Relaxed structures: amorphous Ge48Te36Se16

A learned potential made each cell by melting and quenching, and DFT then relaxed it at 0 K.

A cell of the glass, with its volume free (48 Ge, 16 Se and 36 Te atoms), relaxed in r2SCAN+rVV10:
100
Lattice="14.2633 0 0 0 14.2633 0 0 0 14.2633" pbc="T T T"
Se 2.943 13.024 0.244
Te 11.168 3.811 0.522
Se 11.482 14.091 0.629
Ge 4.952 0.114 0.671
Te 14.009 11.319 0.745
Te 0.651 2.253 0.836
Te 7.065 4.567 0.894
Ge 8.124 12.475 0.92
Ge 9.429 5.842 1.006
Ge 9.184 0.423 1.051
Ge 13.732 4.754 1.232
Ge 9.731 10.593 1.182
Te 3.043 5.548 1.282
Ge 5.552 6.826 1.455
Te 7.673 8.967 1.562
Ge 1.682 7.868 1.996
Te 12.153 7.908 2.065
Te 4.31 2.109 2.238
Ge 1.933 11.774 2.427
Ge 12.437 12.654 2.404
Te 6.076 12.758 2.591
Te 3.851 9.444 2.664
Ge 9.614 7.158 3.179
Te 8.641 1.816 3.28
Se 10.57 11.386 3.318
Ge 0.196 1.682 3.355
Ge 6.129 0.984 3.744
Se 12.171 1.253 4.027
Te 6.459 6.184 4.097
Se 1.337 13.968 4.074
Te 11.009 4.792 4.247
Se 0.254 10.408 4.444
Ge 12.275 9.215 4.545
Te 1.095 3.673 4.712
Ge 13.294 13.168 4.779
Te 7.863 10.019 5.141
Se 13.659 7.021 5.253
Ge 3.812 9.546 5.334
Te 2.965 6.416 5.42
Ge 9.597 14.245 5.401
Ge 5.987 8.242 5.633
Ge 8.496 3.907 5.727
Se 4.299 11.885 5.907
Ge 5.159 0.773 6.09
Ge 12.516 2.753 6.172
Ge 11.833 5.992 6.394
Ge 1.511 9.634 6.4
Ge 2.233 1.966 6.564
Ge 6.532 11.665 6.626
Ge 6.233 3.055 6.713
Se 7.387 13.903 6.812
Ge 4.603 4.994 6.935
Ge 1.047 7.304 7.074
Te 9.973 2.023 7.205
Te 10.808 12.01 7.213
Te 10.166 7.758 7.452
Te 14.127 0.963 7.701
Ge 8.491 5.655 7.679
Te 6.115 6.955 8.07
Te 1.018 11.494 8.147
Te 2.622 4.06 8.546
Te 12.837 4.748 8.465
Ge 12.69 10.394 8.993
Te 6.691 10.659 9.022
Te 4.037 0.167 9.064
Se 6.506 3.194 9.11
Ge 11.62 13.983 9.137
Ge 9.16 11.448 9.206
Ge 1.194 6.699 9.621
Se 3.096 8.296 9.612
Ge 4.372 2.595 9.915
Se 9.011 4.962 9.895
Ge 0.109 2.501 9.954
Ge 11.033 6.356 10.005
Se 13.59 8.268 10.447
Ge 1.639 10.062 10.543
Se 10.202 9.821 10.6
Te 9.274 13.628 10.626
Te 13.118 12.301 10.893
Se 3.783 11.455 11.222
Te 12.175 1.841 11.518
Se 1.442 1.006 11.568
Ge 3.574 13.882 11.654
Ge 11.726 4.456 12.147
Ge 10.77 11.712 12.215
Ge 6.747 4.683 12.392
Te 5.665 7.266 12.407
Te 4.3 3.298 12.475
Ge 6.097 0.524 12.606
Te 0.052 5.132 12.77
Ge 3.096 6.293 12.901
Ge 13.669 7.826 12.894
Te 6.812 12.104 12.959
Te 9.945 7.231 13.07
Ge 7.772 8.931 13.071
Ge 13.901 0.35 13.207
Te 8.466 1.796 13.251
Te 1.912 8.749 13.608
Ge 4.225 10.936 13.633
Ge 11.673 9.389 14.065

A cell of the glass, with its volume free (48 Ge, 16 Se and 36 Te atoms), relaxed in r2SCAN+rVV10:
100
Lattice="14.3101 0 0 0 14.3101 0 0 0 14.3101" pbc="T T T"
Te 4.835 2.79 0.019
Te 7.977 9.844 0.078
Ge 7.24 3.714 0.319
Ge 0.171 2.372 0.427
Ge 8.66 5.809 0.417
Te 10.379 12.531 0.479
Te 1.517 4.669 0.586
Te 4.683 6.931 0.837
Ge 10.714 9.831 0.767
Ge 5.18 9.614 0.893
Ge 1.824 7.72 1.112
Te 2.278 10.538 1.172
Ge 13.68 10.462 1.26
Ge 12.613 13.994 1.331
Te 8.534 2.037 1.922
Ge 12.259 5.703 1.937
Se 6.508 13.074 1.976
Te 1.836 0.964 2.065
Te 12.407 2.896 2.146
Se 13.668 8.292 2.479
Ge 4.042 2.68 2.598
Te 9.64 6.45 2.799
Ge 8.947 13.226 2.773
Ge 6.157 1.05 2.933
Ge 11.084 8.813 3.129
Te 5.587 9.336 3.535
Te 13.443 12.278 3.469
Ge 2.851 10.057 3.846
Ge 0.076 3.38 3.925
Te 6.661 4.723 3.943
Te 2.708 6.048 4.049
Te 9.067 10.784 4.024
Te 3.278 12.753 4.294
Ge 6.027 12.113 4.468
Ge 11.139 0.779 4.561
Te 12.809 5.513 4.747
Ge 0.2 9.465 4.849
Ge 11.363 11.552 5.099
Te 10.188 3.248 5.301
Ge 5.498 6.794 5.269
Te 6.885 0.372 5.436
Ge 0.599 6.994 5.41
Te 13.627 1.317 5.559
Te 2.922 1.958 6.027
Ge 7.65 3.652 6.215
Ge 2.722 4.585 6.249
Te 12.101 9.303 6.214
Te 7.831 7.967 6.562
Te 10.819 13.472 6.742
Se 5.039 10.959 6.88
Ge 3.161 12.499 6.97
Ge 5.474 2.051 7.059
Te 1.06 10.901 7.2
Se 0.984 5.687 7.467
Te 4.885 5.078 7.664
Ge 8.511 5.641 7.696
Ge 11.196 3.365 7.782
Ge 13.667 2.711 7.942
Te 3.891 7.801 7.894
Se 10.84 5.71 8.288
Ge 8.415 12.23 8.483
Ge 2.568 0.162 8.608
Ge 6.315 8.434 8.76
Se 9.513 2.077 8.942
Se 9.837 10.206 8.999
Ge 6.272 10.925 8.983
Ge 12.21 11.213 9.016
Te 5.176 0.501 9.348
Te 13.274 0.544 9.477
Ge 1.601 9.828 9.567
Ge 7.296 6.402 9.8
Te 13.446 8.89 10.014
Ge 10.702 0.374 10.284
Ge 2.78 7.656 10.48
Ge 4.766 12.278 10.456
Te 2.134 12.238 10.76
Te 5.29 5.218 11.094
Te 8.321 13.277 11.069
Se 9.088 7.162 11.194
Se 14.086 4.318 11.414
Ge 9.726 10.766 11.541
Se 11.902 12.032 11.474
Ge 10.112 3.778 11.687
Se 4.452 9.08 11.671
Te 2.423 1.527 12.019
Ge 14.002 1.763 12.144
Ge 2.155 4.312 12.201
Se 7.762 2.942 12.359
Ge 13.401 10.143 12.521
Ge 5.46 7.212 12.707
Te 5.862 12.719 12.699
Te 11.052 1.394 12.807
Se 1.093 7.763 13.061
Se 11.462 8.668 13.115
Ge 7.83 7.548 13.184
Ge 13.742 5.918 13.511
Ge 8.45 0.756 13.552
Se 10.65 4.979 13.832
Se 14.147 13.301 13.762
Ge 2.259 13.776 14.065

A cell of the glass, with its volume free (48 Ge, 16 Se and 36 Te atoms), relaxed in r2SCAN+rVV10:
100
Lattice="14.2361 0 0 0 14.2361 0 0 0 14.2361" pbc="T T T"
Se 14.222 2.007 0.012
Te 2.271 7.968 0.204
Ge 9.55 0.954 0.274
Ge 6.004 0.765 0.442
Ge 6.615 9.66 0.579
Te 3.765 4.026 0.781
Te 10.657 3.534 0.871
Ge 1.653 0.492 1.007
Ge 11.731 6.669 1.045
Ge 3.271 11.044 1.409
Te 11.619 13.682 1.451
Te 12.876 9.14 1.773
Ge 12.811 1.917 2.209
Te 0.005 5.189 2.169
Ge 7.195 13.145 2.182
Ge 0.796 7.706 2.412
Te 7.225 5.133 2.544
Se 5.179 8.879 2.533
Ge 6.13 2.51 2.63
Te 4.506 13.128 2.771
Ge 7.714 8.561 2.913
Ge 13.946 12.207 2.885
Ge 9.692 4.287 3.216
Ge 2.433 3.716 3.352
Se 10.629 6.589 3.351
Te 0.9 0.443 3.531
Te 8.031 1.034 3.77
Te 1.891 10.785 3.873
Se 3.663 5.824 3.95
Te 7.966 11.06 4.059
Ge 5.12 10.83 4.338
Ge 12.616 5.22 4.417
Se 4.459 2.351 4.513
Ge 1.991 8.07 4.611
Ge 10.649 13.36 4.688
Se 12.613 11.767 5.066
Se 11.751 1.41 5.27
Ge 7.607 7.768 5.38
Te 13.661 7.545 5.515
Ge 9.661 2.966 5.602
Ge 4.432 4.467 5.854
Te 7.219 5.098 5.873
Te 0.726 3.472 6.111
Se 5.561 8.668 6.346
Ge 0.059 13.122 6.397
Te 9.816 8.506 6.68
Te 5.459 12.805 6.717
Te 10.937 5.067 7.141
Te 9.388 13.159 7.141
Ge 0.331 5.771 7.282
Te 1.556 10.907 7.339
Ge 12.792 2.074 7.464
Ge 8.814 10.699 7.555
Ge 6.352 10.515 7.651
Te 2.775 6.636 7.929
Ge 3.408 12.57 8.329
Te 2.143 0.576 8.475
Te 8.682 2.082 8.634
Te 12.669 13.748 8.621
Te 5.095 2.909 8.665
Ge 7.378 4.409 8.687
Te 12.741 9.587 8.666
Ge 11.05 3.276 9.097
Ge 2.644 4.214 9.409
Ge 13.233 6.25 9.42
Ge 0.425 11.109 9.756
Te 5.101 9.729 9.852
Se 8.967 10.631 9.988
Ge 1.33 7.315 10.189
Se 8.166 7.462 10.292
Te 14.032 3.842 10.417
Te 6.268 13.414 10.446
Ge 0.473 13.728 10.412
Ge 11.083 9.671 10.636
Ge 3.898 11.993 10.736
Ge 5.352 1.636 11.008
Se 1.774 9.544 11.094
Ge 7.635 5.223 11.251
Ge 9.883 13.012 11.384
Te 10.301 4.747 11.462
Te 3.31 5.922 11.453
Ge 10.379 7.45 11.603
Ge 7.16 9.259 11.75
Se 3.104 1.487 11.879
Te 10.995 1.243 12.164
Se 13.1 7.257 12.334
Te 11.889 11.332 12.442
Te 7.033 2.445 12.842
Ge 13.529 4.836 12.955
Ge 6.401 13.022 13.116
Ge 13.085 14.147 13.308
Se 5.854 7.618 13.493
Ge 14.198 9.292 13.453
Se 5.007 11.051 13.455
Se 8.674 12.391 13.521
Ge 1.808 5.371 13.629
Ge 7.639 5.952 13.901
Te 9.523 8.005 14.055
Te 1.347 12.397 14.128
Ge 3.678 1.513 14.219

A cell of the glass, with its volume free (48 Ge, 16 Se and 36 Te atoms), relaxed in r2SCAN+rVV10:
100
Lattice="14.3076 0 0 0 14.3076 0 0 0 14.3076" pbc="T T T"
Se 2.095 11.592 0.24
Te 12.781 14.055 0.151
Te 5.288 4.647 0.282
Se 0.245 8.282 0.258
Ge 12.924 10.048 0.26
Ge 10.358 1.662 0.973
Ge 6.152 9.11 1.073
Se 5.834 11.472 1.224
Te 8.842 3.96 1.51
Se 11.486 6.87 1.679
Te 5.815 1.087 1.815
Te 4.02 7.875 1.863
Ge 3.956 3.053 2.101
Ge 13.182 3.064 2.177
Ge 13.787 7.146 2.217
Te 8.345 8.209 2.201
Ge 8.887 11.24 2.326
Ge 12.887 10.845 2.64
Ge 11.201 4.697 2.65
Te 1.01 0.161 2.767
Te 9.189 14.108 2.751
Te 0.675 4.988 3.009
Ge 5.14 11.46 3.546
Ge 2.828 10.141 3.834
Se 10.827 10.677 3.775
Ge 13.515 12.928 3.853
Ge 5.08 13.951 3.864
Te 14.034 8.954 4.106
Ge 11.327 14.039 4.233
Te 5.599 4.518 4.492
Ge 2.759 14.242 4.678
Se 11.858 1.973 4.769
Te 7.446 11.196 4.838
Te 10.41 5.156 5.143
Ge 7.696 6.173 5.125
Ge 9.468 2.58 5.183
Te 3.539 8.136 5.659
Te 6.321 0.351 6.041
Ge 1.049 6.851 5.973
Ge 7.007 8.709 5.955
Te 2.414 2.194 6.055
Te 2.305 12.054 6.092
Ge 5.111 2.654 6.189
Ge 13.974 12.425 6.283
Se 10.49 13.031 6.291
Te 9.772 8.632 6.413
Ge 12.424 10.39 6.697
Se 2.458 5.329 7.39
Te 13.074 4.563 7.657
Te 13.826 0.321 7.775
Te 7.529 5.588 7.832
Te 14.142 8.485 7.935
Ge 11.178 0.306 7.963
Te 9.617 2.383 7.955
Ge 9.962 6.733 8.35
Ge 3.651 8.804 8.351
Te 6.119 9.814 8.363
Se 5.179 3.179 8.534
Ge 3.163 1.88 8.685
Ge 9.249 10.353 8.663
Ge 1.653 10.345 8.859
Ge 0.871 4.884 9.069
Se 3.323 13.876 9.067
Se 11.633 11.181 9.166
Ge 11.174 4.611 9.555
Ge 6.649 7.386 9.903
Se 8.247 12.884 9.998
Ge 10.612 13.268 10.011
Te 4.022 6.867 10.12
Se 1.542 2.801 10.183
Se 9.472 8.349 10.269
Te 12.027 2.191 10.91
Ge 11.905 8.844 10.886
Ge 0.664 6.566 11.016
Te 0.178 12.802 11.101
Te 0.89 9.31 11.245
Te 4.316 11.289 11.219
Ge 2.793 13.477 11.448
Te 7.769 4.701 11.629
Te 12.407 6.232 11.597
Te 5.581 1.159 11.695
Ge 7.15 13.137 12.32
Ge 3.626 3.802 12.417
Ge 10.924 13.32 12.588
Ge 14.136 1.535 12.653
Te 6.913 8.922 12.874
Ge 2.923 9.864 12.959
Te 9.019 0.813 13.07
Ge 11.246 3.192 13.25
Te 1.87 5.763 13.235
Ge 10.953 9.403 13.214
Ge 4.059 7.513 13.31
Ge 6.933 2.847 13.378
Ge 9.625 5.296 13.441
Se 9.695 11.467 13.534
Ge 14.249 11.942 13.573
Ge 4.076 14.228 13.661
Se 13.506 3.692 13.978
Ge 9.126 7.805 13.981
Te 2.438 2.049 14.161

A cell of the glass, with its volume free (48 Ge, 16 Se and 36 Te atoms), relaxed in r2SCAN+rVV10:
100
Lattice="14.2197 0 0 0 14.2197 0 0 0 14.2197" pbc="T T T"
Te 7.574 5.067 0.015
Se 11.311 7.104 0.088
Te 4.164 6.914 0.164
Ge 4.749 12.682 0.213
Te 2.212 13.661 0.238
Ge 8.48 2.469 0.415
Ge 12.402 4.85 0.55
Se 8.743 13.357 0.659
Ge 4.519 3.38 1.133
Te 12.605 1.293 1.208
Ge 4.795 9.383 1.16
Ge 9.788 11.201 1.243
Te 6.159 1.356 1.349
Ge 13.496 12.838 1.605
Se 2.365 9.578 1.809
Ge 2.211 2.805 1.894
Ge 7.864 9.566 1.908
Ge 5.684 5.507 1.966
Ge 13.495 6.144 2.524
Se 9.31 7.661 2.655
Se 11.531 11.809 2.763
Se 4.634 12.24 2.905
Ge 10.545 0.605 2.971
Te 9.249 3.065 2.983
Te 1.767 5.161 3.029
Ge 2.184 11.747 3.129
Te 13.608 8.733 3.42
Te 1.758 0.973 3.746
Ge 4.514 0.393 3.907
Ge 2.088 8.299 3.983
Ge 7.047 1.707 4.224
Te 5.436 8.091 4.232
Te 8.177 13.346 4.25
Ge 13.981 3.272 4.496
Te 12.008 5.289 4.58
Ge 7.98 7.581 4.575
Te 4.533 3.829 5.119
Ge 13.511 13.318 5.17
Te 11.948 1.342 5.318
Ge 12.165 7.835 5.638
Te 2.789 10.475 5.588
Te 8.475 5.455 5.983
Te 8.556 9.709 5.955
Ge 6.409 12.198 5.971
Ge 2.217 5.78 6.065
Ge 5.654 9.75 6.383
Te 11.518 11.721 6.412
Te 4.418 13.857 6.543
Ge 2.892 2.247 6.679
Se 0.767 3.818 6.729
Ge 9.568 13.848 6.693
Te 8.002 2.16 7.143
Te 0.21 7.53 7.226
Ge 6.07 4.155 7.345
Ge 0.632 10.358 7.292
Te 0.739 13.656 7.569
Se 7.743 12.558 8.066
Ge 12.879 2.18 8.165
Ge 8.03 6.807 8.228
Te 5.257 7.237 8.193
Te 9.878 8.734 8.343
Se 11.583 4.326 8.478
Ge 3.142 5.453 8.47
Ge 12.677 12.841 8.48
Ge 6.427 0.434 8.57
Se 4.05 3.232 8.821
Te 2.456 10.023 9.4
Te 11.104 0.465 9.46
Ge 9.794 3.137 9.666
Te 12.855 10.671 9.892
Ge 0.521 8.035 10.03
Te 7.858 5.056 10.137
Se 6.525 10.019 10.134
Se 0.38 2.559 10.185
Te 3.675 13.875 10.372
Te 11.481 7.33 10.506
Ge 4.87 8.405 10.68
Te 2.151 6.024 10.784
Ge 13.207 4.642 10.863
Ge 0.849 11.106 11.26
Te 7.519 1.057 11.384
Se 9.677 11.795 11.455
Ge 1.642 13.437 11.911
Ge 0.016 1.145 12.04
Te 11.037 3.515 12.29
Ge 9.75 6.038 12.348
Ge 6.604 11.091 12.343
Ge 4.984 0.564 12.587
Ge 6.163 6.89 12.553
Ge 9.406 13.874 12.633
Ge 12.106 8.704 12.658
Te 3.705 3.162 12.774
Ge 11.881 0.532 12.917
Te 0.476 9.107 13.01
Se 4.153 10.524 13.11
Ge 10.93 10.846 13.265
Se 0.26 4.895 13.391
Te 7.892 8.844 13.436
Se 12.851 12.372 13.379
Ge 1.178 2.638 13.797

A cell of the glass, with its volume free (48 Ge, 16 Se and 36 Te atoms), relaxed in r2SCAN+rVV10:
100
Lattice="14.3116 0 0 0 14.3116 0 0 0 14.3116" pbc="T T T"
Ge 1.401 1.332 0.138
Te 12.442 6.466 0.376
Te 6.328 0.396 0.556
Ge 10.101 0.301 0.722
Te 2.132 9.791 0.734
Ge 8.28 12.814 0.848
Ge 7.251 3.409 0.876
Ge 10.527 8.933 0.92
Ge 0.661 6.795 1.376
Te 3.015 2.9 1.506
Ge 0.762 4.259 1.561
Te 0.772 13.445 1.638
Ge 3.519 13.684 1.645
Se 8.74 5.525 1.654
Se 5.261 7.07 1.662
Ge 4.109 11.206 1.821
Ge 11.73 3.221 1.901
Te 12.212 10.735 1.93
Te 8.428 9.47 2.741
Te 11.655 0.634 2.852
Ge 7.351 7.067 2.885
Ge 13.793 8.92 3.143
Ge 6.312 0.591 3.22
Ge 9.935 4.334 3.475
Se 13.898 3.526 3.562
Se 11.304 6.36 3.872
Te 7.948 12.953 3.858
Se 1.153 10.682 4.033
Te 6.266 3.074 4.054
Te 4.949 9.956 4.103
Te 2.745 6.654 4.202
Te 4.043 14.11 4.258
Ge 13.873 5.903 4.36
Ge 9.766 0.826 4.889
Ge 9.604 10.132 5.149
Ge 2.624 9.12 5.291
Ge 8.301 4.152 5.357
Te 7.073 6.487 5.42
Ge 13.44 11.499 5.503
Te 0.432 0.538 5.599
Ge 10.602 7.787 5.738
Ge 5.865 12.042 5.681
Te 13.134 8.737 5.903
Te 11.47 2.656 6.232
Se 3.337 3.204 6.345
Ge 2.507 5.406 6.527
Se 7.548 9.979 6.537
Ge 2.157 12.815 6.646
Te 10.809 13.136 6.553
Te 14.266 4.885 6.966
Ge 12.739 0.553 7.313
Te 7.462 0.904 7.296
Ge 9.058 3.096 7.647
Te 10.783 5.967 7.721
Ge 1.589 2.035 7.807
Se 0.239 11.631 7.754
Se 3.772 6.926 7.89
Ge 2.157 9.05 7.873
Te 4.162 10.893 8.081
Se 3.01 0.032 8.561
Ge 13.228 6.779 8.718
Ge 9.151 13.68 8.74
Ge 5.3 2.318 8.832
Ge 8.087 10.878 8.817
Te 6.68 4.776 8.904
Se 10.209 9.485 8.908
Ge 8.841 7.261 9.143
Ge 13.333 1.901 9.413
Ge 1.55 12.829 10.019
Te 6.437 8.849 10.063
Te 10.538 1.423 10.205
Te 2.982 3.694 10.246
Ge 4.543 5.953 10.17
Se 12.016 12.1 10.316
Te 13.035 4.88 10.657
Ge 4.827 10.991 10.826
Se 0.003 0.296 11.041
Se 6.264 1.432 11.017
Se 2.912 9.413 11.081
Ge 11.09 10.031 11.138
Ge 7.788 3.58 11.196
Te 13.567 9.2 11.456
Te 9.527 6.481 11.664
Ge 10.872 13.61 11.735
Ge 2.252 1.125 12.111
Te 8.475 12.61 12.206
Ge 4.473 2.638 12.328
Ge 7.824 8.377 12.279
Ge 13.6 6.753 12.37
Te 3.094 12.947 12.563
Te 6.092 4.812 12.976
Te 1.845 6.162 13.091
Ge 3.352 8.355 13.135
Ge 9.444 10.187 13.082
Ge 0.801 11.843 13.679
Se 12.016 13.806 13.763
Ge 5.789 8.146 13.879
Te 9.672 2.727 13.998
Te 13.714 2.958 13.98
Te 5.908 10.767 14.272
